Relaxed point defects in CaLaAlO4 (I4mm)

Each is one defect in a periodic cell, named by the atoms that it adds and removes. Nearby atoms may have rearranged, and its site needn't be the most stable one. Unless it was free, the lattice is the bulk crystal's, which may come from another functional.

O in place of one Ca atom (Al9Ca8La9O37, charge -2), loosely relaxed in r2SCAN:
63
Lattice="-5.5519 -5.5519 -6.1731 -5.5519 5.5519 -6.1731 5.5519 -5.5519 -6.1731" pbc="T T T"
La -5.545 -5.549 -15.094
O -3.744 -7.349 -14.636
O -3.743 -3.749 -14.637
O -2.072 -9.012 -12.623
O -1.803 -5.549 -12.584
O -2.061 -2.1 -12.621
O -9.07 -2.025 -12.643
O -5.535 -1.796 -12.586
Ca -3.721 -7.376 -12.307
Ca 0.011 -7.386 -12.313
Ca -3.72 -3.726 -12.308
Ca 0.01 -3.717 -12.313
Ca -7.386 0 -12.326
Ca -3.7 0.003 -12.339
Al -1.82 -9.272 -10.843
Al -5.539 -5.552 -10.75
Al -9.268 -1.824 -10.833
Al -1.823 -1.833 -10.837
Al -1.84 -5.552 -10.691
Al -5.541 -1.844 -10.702
O 0.007 -9.195 -10.625
O -3.686 -5.555 -10.61
O 0.011 -5.552 -10.567
O -5.544 -3.685 -10.598
O 0.005 -1.907 -10.623
O -9.204 0.002 -10.615
O -1.892 0 -10.629
O -1.835 -7.402 -10.521
O -1.84 -3.702 -10.512
O -7.393 -1.828 -10.547
O -3.689 -1.845 -10.522
O -5.532 0.001 -10.534
La -3.629 -7.466 -8.782
La 0.019 -7.44 -8.807
La -3.653 -3.657 -8.78
La 0.016 -3.671 -8.806
La -7.427 0.016 -8.813
La -3.662 -0.008 -8.802
O -5.253 -5.588 -8.733
La -7.418 -3.663 -8.746
O -1.844 -5.554 -8.494
O 1.802 -5.556 -8.506
O -5.548 -1.86 -8.473
O -5.538 1.866 -8.474
O -1.798 -1.801 -8.448
O -1.801 1.795 -8.447
O -3.516 -3.526 -6.466
O 0.017 -3.769 -6.417
O -3.679 0 -6.386
O -0.024 0.01 -6.44
Ca -1.834 -1.825 -6.118
Ca -1.83 1.825 -6.119
Al -3.71 -3.723 -4.652
Al 0.01 -3.706 -4.533
O 0.01 -1.868 -4.453
Al -3.683 0.002 -4.485
O -1.839 -3.718 -4.372
O -3.677 -1.854 -4.355
O -3.683 1.859 -4.359
O 1.863 -3.711 -4.35
O -1.825 0.004 -4.33
La -1.834 -1.868 -2.568
O -0.718 0.043 -1.48

O in place of one Ca atom (Al9Ca8La9O37, charge -4), loosely relaxed in r2SCAN:
63
Lattice="-5.5519 -5.5519 -6.1731 -5.5519 5.5519 -6.1731 5.5519 -5.5519 -6.1731" pbc="T T T"
La -5.517 -5.557 -14.951
O -3.839 -3.732 -14.648
O -7.382 -3.664 -14.411
O -1.776 -8.564 -12.793
O -1.779 -2.552 -12.8
O -1.786 -5.553 -12.604
O -9.025 -1.938 -12.582
O -5.678 -1.791 -12.576
O -5.526 -5.547 -12.54
Ca -3.649 -7.352 -12.267
Ca -3.661 -3.752 -12.272
Ca -7.471 0.003 -12.304
Ca -7.371 -3.679 -12.2
Al -1.732 -1.442 -11.346
Al -9.276 -1.821 -10.767
O -3.588 -1.725 -10.842
O -0.026 -9.255 -10.738
Al -1.828 -5.544 -10.713
O -0.021 -1.854 -10.741
Al -5.501 -1.835 -10.672
Al -5.497 -5.551 -10.648
O -3.658 -5.545 -10.622
O 0.001 -5.544 -10.573
O -5.478 -3.659 -10.583
O -9.15 0.001 -10.526
O -5.592 0.002 -10.539
O -1.862 -7.33 -10.444
O -1.861 -3.756 -10.446
O -7.381 -1.886 -10.393
O -1.752 -0.008 -10.18
La -0.104 -7.508 -8.857
La -0.102 -3.593 -8.852
La -3.6 -7.431 -8.781
La -3.599 -3.666 -8.778
La -7.395 0.002 -8.793
La -3.576 -0.002 -8.798
O -5.481 -5.551 -8.722
O 1.791 -5.551 -8.598
O -5.339 -1.829 -8.575
O -5.331 1.829 -8.576
O 1.717 -1.821 -8.466
O -1.874 -5.545 -8.398
O -1.831 -1.89 -8.235
O 3.68 -5.563 -6.387
O -0.124 -3.761 -6.4
O -3.472 -3.611 -6.405
O -3.726 0.002 -6.365
Ca 1.426 -5.554 -6.313
Ca -5.475 -1.789 -6.141
Ca -5.469 1.788 -6.147
Ca -1.819 -1.873 -6.023
Al 3.826 -4.137 -5.18
O 1.971 -3.832 -4.669
Al -3.725 -3.728 -4.588
Al 0.054 -3.713 -4.497
O 0.084 -1.89 -4.414
Al -3.707 0.001 -4.443
O -1.838 0 -4.397
O -3.706 -1.868 -4.344
O -3.7 1.871 -4.347
O -1.827 -3.659 -4.216
La -1.782 -1.758 -2.534
La -1.789 1.769 -2.541

O in place of one Ca atom (Al9Ca8La9O37, charge -1, atomic moments summing to 0.9 μB), loosely relaxed in r2SCAN:
63
Lattice="-5.5519 -5.5519 -6.1731 -5.5519 5.5519 -6.1731 5.5519 -5.5519 -6.1731" pbc="T T T"
La -5.536 -5.553 -15.106
O -3.716 -7.378 -14.634
O -3.715 -3.726 -14.637
O -9.074 -2.021 -12.656
O -2.012 -9.041 -12.638
O -1.873 -5.549 -12.58
O -2.016 -2.064 -12.638
O -5.541 -1.861 -12.587
Ca -3.704 -7.382 -12.314
Ca 0.005 -7.395 -12.319
Ca -7.388 -3.711 -12.32
Ca -3.705 -3.722 -12.316
Ca 0.004 -3.711 -12.321
Ca -7.385 -0.001 -12.326
Ca -3.697 0 -12.327
Al -9.27 -1.821 -10.851
Al -1.81 -9.277 -10.831
Al -5.549 -5.551 -10.811
Al -1.811 -1.826 -10.832
Al -1.847 -5.551 -10.692
Al -5.542 -1.852 -10.703
O 0.013 -9.191 -10.599
O 0.008 -5.551 -10.598
O 0.013 -1.912 -10.603
O -7.396 -1.844 -10.552
O -3.687 -1.847 -10.552
O -9.188 0 -10.601
O -5.541 0.001 -10.573
O -1.898 0 -10.615
O -1.842 -7.402 -10.543
O -3.721 -5.551 -10.52
O -5.545 -3.716 -10.539
O -1.841 -3.699 -10.541
La -3.607 -7.479 -8.798
La 0.016 -7.43 -8.812
La 0.017 -3.673 -8.813
La -7.459 -3.635 -8.797
La -3.61 -3.622 -8.797
La -7.425 0.001 -8.813
La -3.67 0.002 -8.815
O -5.334 -5.552 -8.467
O -1.818 -5.551 -8.506
O 1.809 -5.552 -8.509
O -5.543 -1.847 -8.495
O -1.813 -1.811 -8.478
O -5.542 1.849 -8.496
O -1.812 1.811 -8.479
O -3.523 -3.528 -6.482
O -0.008 0.001 -6.463
O 0.01 -3.689 -6.414
O -3.648 0 -6.407
Ca -1.836 -1.841 -6.146
Al -3.718 -3.73 -4.677
Al 0.01 -3.699 -4.531
Al -3.689 0.001 -4.518
O -1.844 -3.706 -4.38
O 1.865 -3.702 -4.381
O -3.685 -1.855 -4.378
O 0.008 -1.834 -4.367
O -3.685 1.856 -4.378
O -1.819 0 -4.316
La -1.909 -1.916 -2.624
O -0.67 -0.003 -1.237

O in place of one La atom (Al9Ca9La8O37, charge -1, atomic moments summing to 1.8 μB), loosely relaxed in r2SCAN:
63
Lattice="-5.5519 -5.5519 -6.1731 -5.5519 5.5519 -6.1731 5.5519 -5.5519 -6.1731" pbc="T T T"
Ca -5.544 -5.552 -18.426
O -3.533 -7.562 -14.746
O -7.569 -3.519 -14.742
O -3.533 -3.54 -14.743
O -1.817 -5.55 -12.654
O -5.537 -1.84 -12.658
O -1.831 -9.269 -12.639
O -5.214 -5.555 -12.61
O -9.268 -1.834 -12.636
O -1.83 -1.833 -12.639
Ca -3.61 -7.474 -12.386
Ca -3.609 -3.633 -12.385
Al -5.544 -1.844 -10.758
Al -1.824 -9.273 -10.696
O -1.83 -7.4 -10.664
Al -1.831 -5.552 -10.748
O -5.544 -3.709 -10.676
O -1.83 -3.703 -10.662
Al -9.269 -1.829 -10.685
O -7.398 -1.843 -10.663
O -3.69 -1.844 -10.655
Al -1.824 -1.831 -10.695
O 0.004 -9.215 -10.631
Al -5.539 -5.552 -10.603
O -3.685 -5.551 -10.637
O 0.005 -5.551 -10.57
O 0.004 -1.89 -10.633
O -9.22 0 -10.633
O -5.541 0 -10.602
O -1.874 0 -10.632
La 0.005 -7.489 -8.829
La -3.697 -7.399 -8.837
La -7.397 -3.698 -8.847
La -3.696 -3.703 -8.836
La 0.006 -3.616 -8.829
La -7.475 0 -8.845
La -3.617 -0.001 -8.838
O -1.864 -5.553 -8.557
O 1.911 -5.554 -8.581
O -2.015 -2.033 -8.568
O -5.547 -1.883 -8.577
O -5.547 1.88 -8.578
O -0.673 0.009 -7.361
O -3.718 -3.718 -6.462
O 0.015 -3.707 -6.485
O -3.788 0.002 -6.489
Ca -1.859 -5.553 -6.199
Ca 1.872 -5.552 -6.205
Ca -5.546 -1.854 -6.214
Ca -1.928 -1.911 -6.21
Ca -5.545 1.855 -6.213
Ca -1.931 1.912 -6.21
Al 0.008 -3.708 -4.584
Al -3.708 0 -4.591
O -1.833 0 -4.572
Al -3.717 -3.722 -4.515
O -1.847 -3.708 -4.49
O 1.862 -3.707 -4.482
O -3.706 -1.847 -4.49
O 0.007 -1.842 -4.502
O -3.705 1.847 -4.489
La -1.843 -1.854 -2.674
O -0.015 0.001 -2.439

O in place of one La atom (Al9Ca9La8O37, charge -3), loosely relaxed in r2SCAN:
63
Lattice="-5.5519 -5.5519 -6.1731 -5.5519 5.5519 -6.1731 5.5519 -5.5519 -6.1731" pbc="T T T"
O -3.53 -3.555 -14.729
O -1.836 -9.258 -12.652
O -1.881 -5.577 -12.657
O -5.555 -1.86 -12.672
O -9.262 -1.832 -12.63
O -1.829 -1.837 -12.644
O -5.196 -5.737 -12.484
Ca -3.611 -7.477 -12.409
Ca -3.729 -3.754 -12.4
Ca -0.011 -3.686 -12.352
Ca -7.475 -3.612 -12.403
Ca -3.648 -0.028 -12.356
Ca 0 -0.005 -12.193
Al -1.839 -5.565 -10.76
Al -5.545 -1.85 -10.78
O 0.007 -9.196 -10.653
O -1.847 -7.395 -10.664
O -5.542 -3.714 -10.668
O -1.86 -3.73 -10.677
O -7.384 -1.858 -10.654
O -3.712 -1.864 -10.666
Al -1.829 -1.844 -10.697
O -5.546 0.003 -10.655
O -1.91 -0.004 -10.659
Al -5.525 -5.562 -10.612
O 0.006 -5.562 -10.606
O 0.001 -1.927 -10.649
O -9.185 0.002 -10.646
O -3.676 -5.567 -10.533
La 0.003 -7.527 -8.859
La 0.003 -3.637 -8.874
La -7.481 0.012 -8.864
La -3.602 0.015 -8.86
La -3.699 -3.7 -8.841
O 1.888 -5.554 -8.552
O -2.001 -2.04 -8.621
O 2.013 -2.013 -8.594
O -5.549 -1.86 -8.562
O -2.068 2.04 -8.634
O -1.817 -5.549 -8.522
O -5.548 1.809 -8.519
O -0.68 0.335 -7.246
O -3.737 -3.742 -6.48
O 0.007 -3.61 -6.504
O -3.755 -0.014 -6.498
Ca -1.701 -1.674 -6.325
Ca -1.886 -5.538 -6.181
Ca -5.526 -1.882 -6.189
Al -3.704 -3.715 -4.564
Al -0.001 -3.697 -4.619
Al -3.695 -0.013 -4.614
O -1.832 -3.701 -4.488
O 1.834 -3.698 -4.515
Al 3.723 -3.724 -4.518
O -3.683 -1.844 -4.481
O -1.824 -0.001 -4.529
O -3.685 1.829 -4.487
Al -3.726 3.726 -4.5
O 0.002 -1.866 -4.361
La -1.857 -1.858 -2.681
La 1.849 -1.857 -2.668
La -1.834 1.834 -2.691
O -0.031 0.023 -2.412

O in place of one La atom (Al9Ca9La8O37, charge -2, atomic moments summing to 0.9 μB), loosely relaxed in r2SCAN:
63
Lattice="-5.5519 -5.5519 -6.1731 -5.5519 5.5519 -6.1731 5.5519 -5.5519 -6.1731" pbc="T T T"
Ca -5.549 -5.552 -18.361
O -3.539 -7.554 -14.745
O -7.564 -3.524 -14.75
O -3.537 -3.55 -14.739
O -1.828 -5.549 -12.653
O -5.537 -1.849 -12.667
O -1.848 -9.252 -12.643
O -5.209 -5.573 -12.612
O -1.845 -1.851 -12.641
Ca -3.601 -7.478 -12.377
Ca -3.602 -3.632 -12.374
Al -5.544 -1.85 -10.771
Al -1.819 -9.278 -10.69
O 0.006 -9.186 -10.659
O -1.852 -7.392 -10.653
Al -1.839 -5.552 -10.747
O -5.544 -3.714 -10.679
O -7.385 -1.861 -10.654
O 0.006 -1.919 -10.658
Al -9.273 -1.824 -10.687
Al -1.819 -1.826 -10.69
O -9.181 0 -10.662
O -1.91 0 -10.654
Al -5.54 -5.552 -10.605
O -3.698 -5.551 -10.632
O 0.005 -5.552 -10.576
O -1.852 -3.711 -10.648
O -3.704 -1.861 -10.647
O -5.544 0 -10.616
La 0.004 -7.489 -8.858
La 0.004 -3.619 -8.858
La -7.48 0.001 -8.861
La -3.616 -0.001 -8.861
La -3.694 -7.402 -8.844
La -7.399 -3.699 -8.847
La -3.694 -3.699 -8.842
O -1.875 -5.553 -8.552
O 1.918 -5.554 -8.576
O -2.009 -2.024 -8.572
O -5.549 -1.883 -8.565
O -5.548 1.878 -8.566
O -0.664 0.034 -7.363
O -3.699 -3.697 -6.468
O 0.014 -3.694 -6.492
O -3.782 0.001 -6.49
O -3.7 3.697 -6.467
Ca -1.873 -5.552 -6.186
Ca 1.895 -5.553 -6.189
Ca -5.548 -1.869 -6.19
Ca -1.928 -1.91 -6.205
Ca -5.548 1.868 -6.191
Ca -1.938 1.913 -6.206
Al 0.008 -3.702 -4.593
Al -3.701 0 -4.592
O -1.822 -0.001 -4.572
Al -3.721 -3.727 -4.519
O -1.834 -3.69 -4.481
O 1.847 -3.692 -4.474
O -3.683 -1.839 -4.478
O 0.007 -1.839 -4.495
O -3.684 1.839 -4.476
La -1.849 -1.854 -2.672
O -0.017 0.003 -2.439

O in place of one Al atom (Al8Ca9La9O37, charge +1), loosely relaxed in r2SCAN:
63
Lattice="-5.5519 -5.5519 -6.1731 -5.5519 5.5519 -6.1731 5.5519 -5.5519 -6.1731" pbc="T T T"
La -5.55 -5.549 -15.073
O -7.353 -3.734 -14.692
O -3.754 -3.76 -14.617
O -1.763 -5.557 -12.63
O -9.23 -1.87 -12.632
O -1.874 -1.876 -12.608
O -5.569 -1.769 -12.635
Ca -0.023 -7.419 -12.358
Ca -7.469 -3.553 -12.364
Ca -3.672 -7.421 -12.257
Ca -0.019 -3.688 -12.349
Ca 0 -0.007 -12.307
Ca -3.676 -3.691 -12.246
Al -9.248 -1.852 -10.751
Al -5.558 -1.781 -10.761
Al -1.85 -9.248 -10.729
Al -1.827 -5.556 -10.738
Al -1.851 -1.862 -10.713
O 0.019 -9.254 -10.609
O -1.814 -7.422 -10.575
O -3.606 -5.561 -10.641
O -1.819 -3.69 -10.579
O -5.588 -3.6 -10.614
O 0.02 -1.858 -10.603
O -7.418 -1.803 -10.583
O -3.702 -1.831 -10.582
O -9.284 -0.001 -10.601
O -5.542 0.001 -10.562
O -1.828 0 -10.606
O -0.021 -5.554 -10.55
La -3.77 -7.302 -8.896
La -3.784 -3.813 -8.913
La -0.005 -7.427 -8.802
La -7.326 -3.707 -8.806
La -0.018 -3.689 -8.804
La -7.423 -0.008 -8.801
La -3.696 0 -8.794
O 1.974 -5.553 -8.637
O -1.832 -5.561 -8.497
O -5.561 -1.862 -8.518
O -1.811 -1.822 -8.538
O 1.8 -1.807 -8.467
O -5.568 1.862 -8.519
O -3.676 -3.685 -6.468
O -0.02 -3.744 -6.455
O 3.669 -3.675 -6.442
O -3.752 -0.009 -6.426
O -0.277 -0.046 -6.379
Ca -1.88 -5.558 -6.19
Ca 1.893 -5.558 -6.193
Ca -1.938 -2.012 -6.21
O -0.375 -0.038 -4.978
Al -0.009 -3.773 -4.587
Al -3.698 -3.707 -4.593
Al -3.819 -0.006 -4.567
O -1.728 -0.012 -4.607
O -1.869 -3.747 -4.409
O 1.851 -3.721 -4.407
O -0.018 -1.952 -4.378
O -3.646 -1.836 -4.424
O -3.638 1.824 -4.424
La -1.789 -1.847 -2.624
O -0.074 0.009 -2.164

O in place of one Al atom (Al8Ca9La9O37, charge -1), loosely relaxed in r2SCAN:
63
Lattice="-5.5519 -5.5519 -6.1731 -5.5519 5.5519 -6.1731 5.5519 -5.5519 -6.1731" pbc="T T T"
Ca -5.543 -5.556 -18.416
La -5.536 -5.549 -15.103
O -7.431 -3.661 -14.758
O -3.667 -7.43 -14.732
O -3.637 -3.649 -14.726
O -5.431 -5.323 -12.964
O -5.56 -1.837 -12.65
O -1.875 -9.202 -12.593
O -1.844 -5.567 -12.649
O -9.214 -1.872 -12.598
O -1.82 -1.832 -12.565
Ca -0.031 -7.453 -12.331
Ca -3.74 -7.271 -12.327
Ca -7.226 -3.774 -12.336
Ca -3.843 -3.841 -12.251
Ca -7.449 -0.038 -12.325
Ca -3.624 0.012 -12.321
Al -1.809 -5.547 -10.784
Al -5.54 -1.809 -10.782
Al -1.87 -9.206 -10.699
O 0.033 -5.521 -10.662
Al -9.199 -1.88 -10.713
Al -1.864 -1.873 -10.673
O -5.518 0.03 -10.671
O 0.014 -9.242 -10.608
O -1.768 -7.382 -10.581
O -3.58 -5.597 -10.551
O -1.821 -3.712 -10.606
O 0.039 -1.91 -10.608
O -7.38 -1.775 -10.582
O -3.702 -1.817 -10.604
O -9.239 0.004 -10.612
O -1.888 0.029 -10.608
O -5.582 -3.576 -10.539
La -3.81 -3.816 -8.946
La 0.004 -7.403 -8.818
La -3.682 -7.288 -8.805
La -7.273 -3.699 -8.804
La 0.03 -3.707 -8.831
La -7.402 -0.003 -8.817
La -3.704 0.028 -8.827
O -1.857 -1.865 -8.626
O 1.865 -5.573 -8.495
O -5.573 1.841 -8.496
O -1.733 -5.549 -8.44
O -5.542 -1.731 -8.448
O -5.523 -5.506 -8.245
O -3.689 -3.686 -6.464
O -3.526 -0.035 -6.452
O -0.023 -3.505 -6.449
Ca -2.019 -2.021 -6.353
Ca -5.536 1.913 -6.156
O -0.67 -0.703 -4.93
Al -3.687 -3.695 -4.562
Al -0.03 -3.721 -4.611
Al -3.719 -0.036 -4.617
O -1.844 -3.704 -4.455
O 1.799 -3.591 -4.424
O -3.694 -1.847 -4.445
O -3.573 1.789 -4.424
O -0.06 -1.853 -4.17
O -1.816 -0.061 -4.233
La -1.891 -1.887 -2.511

O in place of one Al atom (Al8Ca9La9O37, charge -3), loosely relaxed in r2SCAN:
63
Lattice="-5.5519 -5.5519 -6.1731 -5.5519 5.5519 -6.1731 5.5519 -5.5519 -6.1731" pbc="T T T"
Ca -5.526 -5.554 -18.395
O -3.818 -5.555 -16.56
O -3.654 -3.385 -14.803
O -7.398 -3.662 -14.612
O -4.145 -5.549 -13.424
O -1.838 -9.262 -12.605
O -1.868 -1.865 -12.594
O -5.548 -1.768 -12.588
O -9.269 -1.735 -12.557
O -1.537 -5.55 -12.533
Ca -0.036 -7.423 -12.348
Ca -0.037 -3.686 -12.34
Ca -7.431 -3.459 -12.279
Ca -7.458 -0.004 -12.284
Ca -3.653 -0.018 -12.327
Ca -3.822 -3.756 -12.201
Al -1.793 -5.556 -10.704
Al -1.864 -1.865 -10.724
Al -5.567 -1.791 -10.65
O -1.828 -7.415 -10.569
O -3.579 -5.555 -10.554
O -1.827 -3.699 -10.555
O -5.594 -3.572 -10.558
O -7.436 -1.746 -10.568
O -1.887 -0.002 -10.602
O -0.032 -9.252 -10.538
O -0.029 -1.856 -10.544
O -3.691 -1.839 -10.526
O -5.507 -0.002 -10.516
O 0.019 -5.557 -10.396
La -3.796 -7.3 -8.873
La -7.32 -3.763 -8.871
La -3.798 -3.819 -8.883
La 0.017 -7.412 -8.793
La 0.018 -3.698 -8.796
La -3.732 0.002 -8.771
La -0.139 0.005 -8.721
O 2.048 -5.555 -8.593
O 1.895 -2.169 -8.626
La -7.606 -0.005 -8.63
O -1.832 -1.887 -8.456
O -5.589 -1.837 -8.484
O -5.572 1.837 -8.472
O -1.851 -5.567 -8.433
O -4.026 -0.013 -6.497
O -3.717 -3.824 -6.387
O -0.019 -3.79 -6.42
Ca -1.902 -2.107 -6.118
O -1.127 -0.011 -6.069
Ca 1.708 -1.77 -6.006
O -1.87 -0.007 -4.759
Al -3.768 -0.007 -4.695
Al 3.686 -3.694 -4.575
O -3.706 1.823 -4.554
Al -0.016 -3.769 -4.5
Al -3.733 -3.696 -4.45
O -3.708 -1.834 -4.549
Al -3.733 3.688 -4.453
O -1.883 -3.812 -4.389
O 1.861 -3.718 -4.373
O -0.042 -1.991 -4.385
La -1.764 -1.796 -2.7
O -0.012 -0.008 -2.095

O in place of one Al atom (Al8Ca9La9O37, charge -5), loosely relaxed in r2SCAN:
63
Lattice="-5.5519 -5.5519 -6.1731 -5.5519 5.5519 -6.1731 5.5519 -5.5519 -6.1731" pbc="T T T"
La -5.553 -5.537 -15.141
O -7.3 -3.741 -14.69
O -3.803 -3.742 -14.685
O -1.89 -5.586 -12.67
O -9.189 -1.874 -12.663
O -1.909 -1.881 -12.66
O -5.55 -1.954 -12.65
Ca -7.382 -0.08 -12.423
Ca -3.713 -0.08 -12.421
Ca -7.203 -3.894 -12.255
Ca -3.893 -3.892 -12.253
O 0.004 -9.282 -10.85
Al -1.813 -5.589 -10.784
Al -1.864 -1.879 -10.794
O -5.548 0.002 -10.827
O -1.815 -7.464 -10.696
O 0.003 -5.598 -10.714
O -1.773 -3.718 -10.656
O 0.004 -1.852 -10.709
Al -5.549 -1.81 -10.718
O -9.246 0 -10.719
O -1.852 -0.001 -10.719
O -3.568 -5.57 -10.559
O -7.414 -1.841 -10.611
O -3.684 -1.842 -10.609
O -5.55 -3.581 -10.492
La -0.002 -7.513 -8.883
La 0.012 -3.702 -8.871
La -7.425 0.013 -8.853
La -3.67 0.009 -8.853
La -3.769 -3.795 -8.844
O -5.55 -1.428 -8.653
O -1.7 -5.632 -8.567
O 1.708 -5.641 -8.565
O -1.792 -1.827 -8.625
O 1.801 -1.819 -8.622
O -5.545 1.721 -8.458
O -5.548 -3.724 -7.51
O 0.004 -0.015 -6.739
O -3.161 -3.712 -6.513
O 0.004 -3.696 -6.538
O 3.173 -3.713 -6.51
O -3.658 -0.035 -6.499
Ca -5.553 -1.847 -6.312
Ca -1.675 -1.729 -6.167
Ca 1.684 -1.73 -6.167
Ca -5.55 1.874 -6.2
Ca -5.551 5.481 -6.225
Al -3.633 -3.719 -4.759
Al 3.64 -3.719 -4.753
Al 0.003 -3.761 -4.667
Al -3.733 -0.037 -4.616
Al -3.682 3.673 -4.626
O 0.004 -2.016 -4.503
O -3.732 -1.913 -4.524
O -3.771 1.834 -4.486
O -1.979 -0.021 -4.389
O -1.832 -3.766 -4.321
O 1.838 -3.766 -4.321
La -1.769 -1.849 -2.764
La 1.776 -1.844 -2.766
La -1.778 1.75 -2.671
O 0.001 -0.566 -2.17

O in place of one Al atom (Al8Ca9La9O37, charge -2, atomic moments summing to 0.9 μB), loosely relaxed in r2SCAN:
63
Lattice="-5.5519 -5.5519 -6.1731 -5.5519 5.5519 -6.1731 5.5519 -5.5519 -6.1731" pbc="T T T"
O -3.813 -5.561 -16.582
O -3.7 -3.48 -14.703
O -7.41 -3.682 -14.629
O -4.025 -5.352 -13.543
O -1.834 -9.251 -12.616
O -1.513 -5.581 -12.551
O -1.859 -1.87 -12.606
O -9.273 -1.777 -12.561
O -5.58 -1.764 -12.582
Ca -0.027 -7.431 -12.345
Ca -0.021 -3.702 -12.34
Ca -7.448 -3.484 -12.275
Ca -7.46 -0.013 -12.286
Ca -3.664 0 -12.329
Ca 0.017 -0.018 -12.24
Ca -3.808 -3.684 -12.138
Al -1.795 -5.557 -10.741
Al -1.868 -1.868 -10.74
Al -5.571 -1.792 -10.657
O -1.834 -7.417 -10.57
O -3.584 -5.551 -10.604
O -1.831 -3.7 -10.564
O -1.883 -0.004 -10.607
O -0.034 -9.263 -10.525
O -5.592 -3.57 -10.543
O -0.034 -1.859 -10.536
O -7.449 -1.76 -10.539
O -3.693 -1.827 -10.543
O -5.527 -0.001 -10.516
O 0.014 -5.562 -10.391
La -3.787 -7.305 -8.893
La -7.315 -3.754 -8.859
La -3.804 -3.825 -8.882
La -0.047 -7.403 -8.786
La -0.008 -3.701 -8.787
La -3.748 -0.004 -8.757
La -0.184 -0.016 -8.772
La -7.502 -0.001 -8.672
O 2.063 -5.553 -8.609
O 1.837 -2.116 -8.54
O -1.847 -1.88 -8.461
O -5.571 -1.831 -8.479
O -5.551 1.831 -8.476
O -1.87 -5.579 -8.426
O -3.989 -0.049 -6.453
O -3.729 -3.791 -6.39
O -0.046 -3.791 -6.418
Ca -1.921 -2.092 -6.113
O -1.083 -0.019 -6.09
Ca 1.716 -1.746 -6.036
O -1.836 -0.024 -4.79
Al 3.679 -3.693 -4.586
Al -3.758 -0.017 -4.639
Al -0.015 -3.762 -4.506
Al -3.744 -3.729 -4.486
O -3.697 1.825 -4.495
Al -3.741 3.695 -4.461
O -1.898 -3.802 -4.367
O 1.858 -3.72 -4.404
O -0.034 -1.984 -4.385
O -3.701 -1.867 -4.43
La -1.726 -1.784 -2.694
O -0.03 -0.023 -2.112

O in place of one Al atom (Al8Ca9La9O37, charge -4, atomic moments summing to 0.9 μB), loosely relaxed in r2SCAN:
63
Lattice="-5.5519 -5.5519 -6.1731 -5.5519 5.5519 -6.1731 5.5519 -5.5519 -6.1731" pbc="T T T"
La -5.549 -5.549 -14.973
O -3.793 -3.452 -14.805
O -3.374 -5.553 -13.312
O -1.372 -5.557 -12.553
O -5.617 -1.873 -12.579
O -9.32 -1.772 -12.571
O -1.857 -1.809 -12.594
Ca -0.018 -7.508 -12.339
Ca -0.018 -3.605 -12.337
Ca -7.527 -0.005 -12.284
Ca -3.694 -0.006 -12.278
Ca -3.993 -3.781 -12.193
Ca -0.014 -0.003 -12.224
Al -1.81 -5.556 -10.744
Al -1.895 -1.869 -10.71
Al -5.604 -1.822 -10.69
O -0.054 -9.268 -10.572
O -1.848 -7.408 -10.598
O -3.583 -5.555 -10.553
O -1.849 -3.703 -10.599
O -7.454 -1.814 -10.552
O -3.73 -1.84 -10.583
O -0.054 -1.841 -10.57
O -5.558 -0.003 -10.607
O -5.611 -3.594 -10.502
O -9.283 -0.004 -10.481
O -1.896 -0.003 -10.54
O -0.013 -5.555 -10.427
La -3.812 -3.808 -8.859
La -0.047 -7.411 -8.769
La -0.051 -3.707 -8.769
La -7.41 -0.005 -8.762
La -3.716 -0.002 -8.787
O 1.753 -2.106 -8.631
O -1.918 -1.89 -8.514
O -5.56 -1.804 -8.482
O -5.559 1.794 -8.48
O -1.921 1.883 -8.511
O -1.884 -5.559 -8.401
O 1.767 -5.556 -8.359
O -0.385 -0.01 -6.654
O -3.762 -0.003 -6.466
O -3.765 -3.787 -6.398
O -0.068 -3.684 -6.406
O 3.698 -3.749 -6.423
Ca -1.794 -1.722 -6.052
Ca -1.79 1.709 -6.051
Ca 1.55 -1.77 -6.018
Al -3.796 -0.004 -4.616
Al -3.744 -3.679 -4.481
Al -0.051 -3.737 -4.518
Al 3.658 -3.689 -4.54
O -3.784 -1.84 -4.518
O -3.784 1.834 -4.517
Al -3.744 3.672 -4.481
O -1.902 -3.745 -4.379
O 1.822 -3.718 -4.413
O -0.061 -1.966 -4.327
O -2.053 -0.003 -4.299
La -1.844 -1.765 -2.689
La 1.736 -1.752 -2.687
La -1.845 1.76 -2.688
O -0.015 -0.002 -2.075

Ca in place of one O atom (Al9Ca10La9O35, charge +2), loosely relaxed in r2SCAN:
63
Lattice="-5.5519 -5.5519 -6.1731 -5.5519 5.5519 -6.1731 5.5519 -5.5519 -6.1731" pbc="T T T"
La -5.546 -5.536 -14.986
O -3.67 -7.394 -14.715
O -7.342 -3.706 -14.735
O -3.76 -3.696 -14.735
O -5.552 -5.547 -12.642
O -1.835 -5.468 -12.56
O -5.551 -1.851 -12.641
O -1.835 -1.932 -12.559
Ca -3.668 -3.701 -12.365
Ca 0.001 -3.701 -12.287
Ca 0.001 -6.867 -12.206
Ca 0 -0.534 -12.204
Al -5.551 -5.544 -10.82
Al -5.552 -1.856 -10.819
O -1.814 -7.394 -10.609
O -3.726 -5.561 -10.57
Al -1.88 -5.537 -10.64
O -5.551 -3.7 -10.562
Al -9.223 -1.864 -10.64
Al -1.88 -1.864 -10.639
O -7.377 -1.839 -10.57
O -3.726 -1.839 -10.57
O -9.288 -0.007 -10.605
O -1.813 -0.008 -10.604
O 0 -5.46 -10.494
O -1.883 -3.701 -10.533
O 0.001 -1.94 -10.495
O -5.552 -0.022 -10.532
La -3.597 -3.698 -8.925
La -0.007 -7.413 -8.812
La 0 -3.701 -8.752
La -7.401 0.006 -8.796
La -3.706 0.007 -8.795
O -1.884 -5.562 -8.543
O 1.881 -5.565 -8.543
O -1.879 -1.837 -8.543
O -5.551 1.852 -8.476
O -5.549 -5.505 -8.264
O -5.552 -1.898 -8.263
Ca -5.551 -3.702 -6.896
O -3.43 -3.701 -6.431
O 0.001 -3.7 -6.381
O 3.431 -3.705 -6.432
O -3.716 0.084 -6.387
O -3.716 3.621 -6.386
Ca -1.883 1.851 -6.192
Ca -1.85 -5.521 -6.149
Ca 1.849 -5.521 -6.149
Ca -1.848 -1.883 -6.148
Ca 1.85 -1.883 -6.148
Al -3.668 -3.701 -4.532
Al 0.001 -3.7 -4.487
Al 3.669 -3.701 -4.533
Al -3.671 0.015 -4.467
O -3.738 -1.842 -4.433
O 0.001 -1.826 -4.36
O -1.826 -0.01 -4.398
O -3.668 1.852 -4.36
O -1.837 -3.7 -4.319
O 1.838 -3.701 -4.32
La -1.954 1.85 -2.753
La -1.846 -1.853 -2.623
La 1.854 -1.857 -2.621
